Relaxed crystal structures

SiN (Pbca), relaxed in r2SCAN:
{"group": "Pbca", "cell": {"a": 7.315, "b": 5.315, "c": 4.859}, "sites": [["Si", "8c", 0.1504, 0.0797, 0.9697], ["N", "8c", 0.1952, 0.1297, 0.6222]]}
